Relaxed surfaces of Si3Sb4O12 (C2)

Miller indices refer to the conventional cell with roughly a = 8.7 Å, b = 5.0 Å, c = 14.6 Å, beta = 105.8°. A slab's termination, or an adsorbate's site, needn't be the most stable one. Unless it was free, the lattice is the bulk crystal's, which may come from another functional.

A (001) slab (24 O, 8 Sb and 6 Si atoms), relaxed in r2SCAN with the first 16 atoms held:
38
Lattice="5.139 0 0 -0.0824 8.853 0 0 0 28.6851" pbc="T T F"
O 1.506 3.677 11.441
O 4.034 8.103 11.441
Sb 2.604 0.343 12.094
Sb -0.007 4.77 12.094
O 4.523 3.304 13.226
O 1.912 7.73 13.226
Sb 3.131 3.191 14.588
Sb 0.52 7.618 14.588
O 0.918 0.601 15.235
O 3.447 5.028 15.235
O 4.282 2.441 15.948
O 1.672 6.867 15.948
Si 0.159 1.319 16.484
Si 2.687 5.745 16.484
O 4.481 0.19 17.323
O 1.871 4.617 17.323
O 4.844 4.142 8.039
Sb 4.05 2.321 8.098
Sb 0.657 5.877 8.067
O 2.451 2.923 9.037
O 4.824 7.302 9.037
O 4.56 1.115 9.58
O 1.792 5.474 9.578
Si 4.977 8.503 10.149
Si 2.43 4.098 10.175
O 3.955 4.339 10.627
O 1.392 8.644 10.587
O 1.241 2.061 17.443
O 3.728 6.51 17.448
Si 1.848 3.309 18.274
Si 3.785 7.9 18.281
O 3.328 2.885 18.818
O 2.317 8.377 18.811
O 0.905 3.766 19.525
O 4.752 7.512 19.536
O 0.257 1.213 20.299
Sb 4.517 2.947 20.371
Sb 1.126 8.365 20.366

A (20-3) slab (36 O, 12 Sb and 9 Si atoms), relaxed in r2SCAN with the first 19 atoms held:
57
Lattice="5.0977 0 0 2.5488 17.2643 0 0 0 24.8203" pbc="T T F"
O 5.952 13.266 10.863
O 1.913 6.986 11.106
Sb 3.508 4.477 11.485
Si 6.422 16.642 11.729
O 4.12 0.978 11.888
Sb 0.774 1.87 12.062
O 3.707 8.713 12.147
O 2.71 15.858 12.067
O 5.083 3.642 12.274
Si 2.801 7.379 12.41
O 5.083 11.115 12.546
O 3.707 6.045 12.673
Sb 5.871 12.888 12.758
O 5.259 16.163 12.753
O 4.12 13.779 12.932
Si 3.874 15.38 13.091
Sb 3.508 10.28 13.336
O 1.913 7.771 13.714
O 0.854 1.491 13.957
O 5.282 3.595 7.6
O 3.677 12.031 7.61
O 4.2 14.993 7.801
O 2.093 0.763 8.035
Sb 5.657 16.324 8.23
Si 4.237 13.419 8.301
O 5.868 13.188 8.421
Sb 0.51 1.827 8.53
O 1.552 5.824 8.574
O 2.669 8.68 8.592
Si 5.733 4.523 8.904
Sb 3.623 10.388 8.947
Sb 1.177 7.606 9.378
O 1.411 3.23 9.649
Si 6.858 12.777 9.643
O 3.224 13.494 9.61
O 2.008 11.158 9.734
O 4.532 5.07 9.872
O 5.875 16.334 10.208
O 3.326 15.687 14.612
O 4.532 9.688 14.948
O 2.008 3.599 15.086
O 3.224 1.263 15.21
Si 1.761 1.98 15.177
O 6.509 11.527 15.171
Sb 1.177 7.152 15.442
Sb 3.623 4.369 15.873
Si 5.733 10.234 15.916
O 2.669 6.077 16.229
O 1.552 8.933 16.246
Sb 5.608 12.931 16.29
O 0.771 1.57 16.399
Si 4.237 1.338 16.52
Sb 3.109 15.697 16.59
O 2.093 13.994 16.785
O 6.749 17.029 17.019
O 3.677 2.726 17.211
O 5.282 11.162 17.22

A (001) slab (12 O, 4 Sb and 3 Si atoms), relaxed in r2SCAN with the first 6 atoms held:
19
Lattice="5.0977 0 0 -2.5488 4.4624 0 0 0 27.3233" pbc="T T F"
O -1.391 3.947 11.441
Sb 3.508 2.091 12.094
O -0.014 2.289 13.226
Sb 0.774 1.136 14.588
O 4.12 0.499 15.235
O 0.854 2.508 15.948
O 3.498 1.966 7.453
Sb 1.752 2.172 8.055
O 1.349 0.53 9.024
O 1.937 3.246 9.687
Si 0.299 0.052 10.162
O -0.631 1.301 10.606
Si 1.363 3.932 16.466
O 2.795 3.802 17.243
O 2.809 0.043 17.524
Si -1.167 4.335 18.248
O 0.962 1.338 18.833
O -1.068 3.307 19.514
Sb 0.12 2.065 20.407

A (110) slab (36 O, 12 Sb and 9 Si atoms), relaxed in r2SCAN with the first 22 atoms held:
57
Lattice="5.139 0 0 -1.7772 14.5326 0 0 0 28.3232" pbc="T T F"
Sb 3.556 1.629 11.528
Si 0.592 7.876 11.532
O -0.167 9.019 12.408
O 1.409 6.895 12.539
O 1.568 14.494 12.535
O 4.509 2.583 12.936
Sb 3.286 12.099 13.079
O 2.477 4.568 13.252
Si 1.473 5.767 13.704
O -0.697 13.548 13.714
O -0.009 5.196 13.936
Si 0.876 13.919 13.889
O 1.773 12.601 14.248
Sb 0.149 9.418 14.314
Sb 3.898 3.767 14.361
O -1.244 10.783 14.383
O 4.136 7.971 14.878
O 2.655 0.496 15.088
O 2.03 6.431 15.081
Sb 0.945 1.044 15.915
Si 3.12 7.291 15.919
O 2.361 8.434 16.795
Sb 0.135 2.565 7.431
O 1.476 3.901 7.824
O 1.07 1.064 8.288
O 0.54 6.69 8.271
Sb 1.045 12.677 8.26
O 3.266 5.932 8.65
O 3.702 8.608 8.613
O 2.527 13.822 8.755
Si -0.847 7.143 8.999
O 1.642 10.997 9.046
Sb 1.545 5.292 9.236
Si 0.466 0.009 9.407
O -0.145 13.418 9.672
Sb 2.97 9.859 9.982
O 1.65 8.523 10.494
O -0.528 7.111 10.626
O 0.072 0.847 10.735
O -1.265 13.892 16.808
O 3.892 6.31 17.085
O 2.027 1.761 17.339
Sb 1.119 12.613 17.543
O -0.253 3.5 17.594
O 0.861 10.694 17.569
Si 3.864 4.651 18.019
O 2.339 4.333 18.058
Sb 1.828 9.168 18.545
Si -1.412 13.913 18.487
O 0.182 8.12 18.558
Si 4.2 7.025 18.723
Sb 1.159 2.677 18.833
O 2.618 12.751 18.771
O 0.022 0.869 18.955
O -0.011 13.262 18.999
O -0.61 5.526 19.249
O 2.84 7.553 19.345

A (10-1) slab (36 O, 12 Sb and 9 Si atoms), relaxed in r2SCAN with the first 22 atoms held:
57
Lattice="5.0977 0 0 0 15.2657 0 0 0 26.9186" pbc="T T F"
O 3.707 0.119 11.351
Si 2.801 1.477 11.421
O 0.854 7.564 11.357
O 3.707 2.835 11.491
O 0.854 10.656 11.485
O 5.083 5.068 12.465
O 1.913 1.54 12.781
Sb 3.508 4.065 13.026
Si 1.325 10.626 13.02
Sb 0.774 6.735 13.102
O 2.71 9.784 13.157
O 4.12 7.557 13.488
O 1.571 12.14 13.565
O 0.161 9.913 13.896
Sb 0.959 0.366 14.027
Si 3.874 9.071 14.033
Sb 3.323 12.962 13.951
O 4.462 2.892 14.272
O 2.535 14.629 14.588
O 1.158 1.596 15.562
Si 0.253 2.954 15.632
O 3.403 9.041 15.568
O 3.083 5.135 7.05
Sb 2.155 6.885 7.141
O 3.51 8.265 7.533
O 1.487 2.816 7.928
O 2.296 0.192 8.161
Sb 2.91 3.941 8.585
Si 1.306 1.285 8.712
O 4.846 0.875 8.791
Si 4.095 8.994 8.906
O 0.55 8.428 8.975
O 4.265 10.587 9.022
O 1.901 6.308 9.086
Sb 3.831 14.523 9.453
Sb 0.926 11.499 9.691
Si 1.611 7.698 9.976
O 3.043 8.461 10.053
O 0.338 13.258 10.14
O 1.8 1.749 10.196
O 3.472 12.155 15.665
O 1.139 4.305 15.873
O 0.642 11.464 16.874
O 4.455 2.817 16.974
Si 4.283 12.152 17.03
O 2.413 6.614 17.155
Sb 3.239 8.404 17.454
O 4.45 13.699 17.584
Sb 1.297 5.064 17.737
Sb 3.073 1.809 17.881
O 3.265 11.391 18.037
O 1.658 9.462 18.145
Si 1.637 11.123 18.15
O 2.45 3.633 18.474
O 4.405 0.75 19.059
O 1.069 12.144 19.29
Sb 5.023 14.116 19.369
